Relaxed crystal structures

Pt2AgH (P-3m1), relaxed in r2SCAN+rVV10:
{"group": "P-3m1", "cell": {"a": 2.797, "c": 7.308}, "sites": [["Ag", "1a", 0, 0, 0], ["Pt", "2d", "1/3", "2/3", 0.3236], ["H", "1b", 0, 0, 0.5]]}

PdPtAgH (P3m1), relaxed in r2SCAN+rVV10:
{"group": "P3m1", "cell": {"a": 2.843, "c": 7.047}, "sites": [["Ag", "1a", 0, 0, 0], ["Pt", "1b", "1/3", "2/3", 0.334], ["Pd", "1c", "2/3", "1/3", 0.6779], ["H", "1a", 0, 0, 0.4693]]}

IrPtP (F-43m), relaxed in r2SCAN+rVV10:
{"group": "F-43m", "cell": {"a": 5.601}, "sites": [["P", "4a", 0, 0, 0], ["Pt", "4c", 0.25, 0.25, 0.25], ["Ir", "4d", 0.75, 0.75, 0.75]]}

Pt2Si (Fm-3m), relaxed in r2SCAN+rVV10:
{"group": "Fm-3m", "cell": {"a": 5.68}, "sites": [["Si", "4a", 0, 0, 0], ["Pt", "8c", 0.25, 0.25, 0.25]]}

PdPtAuH (I4mm), relaxed in r2SCAN+rVV10:
{"group": "I4mm", "cell": {"a": 2.828, "c": 12.478}, "sites": [["Pd", "2a", 0, 0, 0], ["Pt", "2a", 0, 0, 0.3296], ["Au", "2a", 0, 0, 0.6669], ["H", "2a", 0, 0, 0.4651]]}

PtCuB (R3m), relaxed in r2SCAN+rVV10:
{"group": "R3m", "cell": {"a": 2.972, "c": 13.856}, "sites": [["B", "3a", 0, 0, 0], ["Pt", "3a", 0, 0, 0.2452], ["Cu", "3a", 0, 0, 0.4284]]}

Pt2Ge (I4/mmm), relaxed in r2SCAN+rVV10:
{"group": "I4/mmm", "cell": {"a": 3.96, "c": 6.286}, "sites": [["Ge", "2a", 0, 0, 0], ["Pt", "4d", 0, 0.5, 0.25]]}

Pt3Bi2 (P-6m2), relaxed in r2SCAN+rVV10:
{"group": "P-6m2", "cell": {"a": 4.655, "c": 5.627}, "sites": [["Pt", "2g", 0, 0, 0.2517], ["Pt", "1e", "2/3", "1/3", 0], ["Bi", "1c", "1/3", "2/3", 0], ["Bi", "1f", "2/3", "1/3", 0.5]]}

PdPtSi (I-4m2), relaxed in r2SCAN+rVV10:
{"group": "I-4m2", "cell": {"a": 3.95, "c": 5.849}, "sites": [["Si", "2a", 0, 0, 0], ["Pt", "2c", 0, 0.5, 0.25], ["Pd", "2d", 0, 0.5, 0.75]]}
